Relaxed surfaces of SnSi2O6 (C2/c)

Miller indices refer to the conventional cell with roughly a = 9.8 Å, b = 8.8 Å, c = 5.3 Å, beta = 110.0°. A slab's termination, or an adsorbate's site, needn't be the most stable one. Unless it was free, the lattice is the bulk crystal's, which may come from another functional.

A (100) slab (36 O, 12 Si and 6 Sn atoms), relaxed in r2SCAN with the first 24 atoms held:
54
Lattice="5.3548 0 0 0 8.9186 0 0 0 27.7781" pbc="T T F"
O 2.283 0.615 11.496
O 4.961 8.304 11.496
O 3.347 4.402 11.711
O 0.67 4.517 11.711
O 4.777 2.187 11.751
O 2.099 6.732 11.751
Si 4.722 3.713 12.216
Si 2.044 5.206 12.216
Si 2.259 0.746 13.163
Si 4.937 8.172 13.163
O 2.204 2.273 13.627
O 4.882 6.646 13.627
O 3.634 0.057 13.668
O 0.957 8.861 13.668
O 4.698 3.844 13.883
O 2.02 5.074 13.883
Sn 2.965 3.491 14.975
Sn 0.288 5.427 14.975
O 1.232 3.844 16.067
O 3.91 5.074 16.067
O 2.296 0.057 16.282
O 3.726 2.273 16.322
O 1.048 6.646 16.322
O 4.973 8.861 16.282
O 0.247 0.221 6.623
O 2.924 8.698 6.623
O 3.815 2.222 6.977
O 1.138 6.697 6.977
Si 4.159 0.655 7.24
Si 1.481 8.264 7.24
O 2.207 4.377 7.594
O 4.884 4.541 7.594
Si 3.598 3.572 7.887
Si 0.921 5.346 7.887
O 4.348 0.296 8.844
O 1.671 8.622 8.844
O 3.475 3.023 9.404
O 0.798 5.896 9.404
Sn 3.727 1.332 10.362
Sn 1.05 7.587 10.362
Si 3.667 0.754 16.767
Si 0.989 8.165 16.767
Si 1.244 3.702 17.758
Si 3.921 5.217 17.758
O 1.272 2.208 18.335
O 5.254 4.441 18.256
O 2.577 4.477 18.256
O 3.95 6.711 18.335
O 3.635 0.712 18.412
O 0.958 8.207 18.412
Sn 1.838 0.748 19.568
Sn 4.515 8.171 19.568
O 0.234 0.494 20.667
O 2.911 8.425 20.667

A (110) slab (24 O, 8 Si and 4 Sn atoms), relaxed in r2SCAN:
36
Lattice="5.3548 0 0 1.6263 6.3858 0 0 0 26.4027" pbc="T T F"
O 0.398 0.84 6.963
O 6.083 3.684 7.163
Sn 6.527 5.55 7.713
Si 5.88 2.201 7.916
O 4.823 6.362 8.146
O 4.5 2.22 8.791
O 1.831 2.085 8.878
Si 3.203 1.271 9.15
O 2.192 5.561 9.36
O 3.281 0.757 10.674
Si 2.047 4.864 10.792
O 5.99 4.079 10.864
O 3.322 3.913 11.025
Si 4.72 3.867 11.837
O 2.013 6.009 12.004
Sn 4.018 0.689 12.482
O 4.825 2.488 12.635
O 4.684 5.193 12.851
O 2.297 1.193 13.551
O 2.156 3.898 13.768
Sn 2.963 5.697 13.921
O 4.968 0.377 14.399
Si 2.261 2.519 14.566
O 3.659 2.472 15.378
O 0.991 2.307 15.538
Si 4.934 1.521 15.611
O 3.7 5.629 15.729
O 4.789 0.825 17.043
Si 3.778 5.114 17.252
O 5.15 4.3 17.525
O 2.482 4.165 17.612
O 2.158 0.024 18.257
Si 1.101 4.185 18.487
Sn 0.454 0.836 18.69
O 0.898 2.701 19.24
O 6.584 5.546 19.44

A (11-1) slab (36 O, 12 Si and 6 Sn atoms), relaxed in r2SCAN:
54
Lattice="6.5897 0 0 -0.7672 7.3547 0 0 0 27.4114" pbc="T T F"
O 0.496 3.683 7.27
O 1.903 7.143 7.814
O 2.961 4.602 8.157
Sn 1.142 5.299 8.218
O 0.149 1.114 8.412
Si -0.104 2.69 8.407
O 4.899 2.94 8.577
O 5.508 5.496 8.692
Si 4.284 4.377 8.979
Si 2.93 0.221 9.38
O 0.606 3.379 9.796
Sn 5.57 7.157 9.865
O 2.537 1.682 9.983
O 1.01 6.481 9.981
O 3.616 7.257 9.957
O 3.947 4.411 10.57
Si 1.373 2.389 10.846
O 0.285 1.222 11.299
O 5.549 6.082 11.712
Si 4.486 4.851 12.018
O 1.838 3.138 12.187
O 5.216 3.636 12.751
O 2.287 0.042 12.901
O 3.353 5.485 12.986
Sn 0.333 0.113 13.111
O 4.854 0.631 13.333
Si 2.857 6.892 13.604
Si 1.644 3.04 13.808
O 0.414 1.946 14.078
Sn 4.936 2.464 14.301
O 1.148 4.446 14.425
O 2.981 2.535 14.51
O 5.874 6.295 14.66
O 2.663 6.793 15.224
Si 0.015 5.081 15.393
O 5.542 3.849 15.699
O 4.983 1.355 16.112
Si 3.895 0.188 16.565
O 0.554 5.521 16.841
O 2.731 0.894 17.428
O 3.491 3.451 17.43
O 0.885 2.675 17.454
Sn 5.521 2.775 17.546
O 3.895 6.552 17.615
Si 2.339 2.356 18.031
Si 0.217 5.555 18.433
O 5.582 4.435 18.72
O -0.398 6.991 18.835
O 5.119 1.463 19
Si 4.605 7.241 19.004
Sn 3.359 4.633 19.193
O 1.54 5.329 19.255
O 2.598 2.789 19.597
O 4.005 6.249 20.141
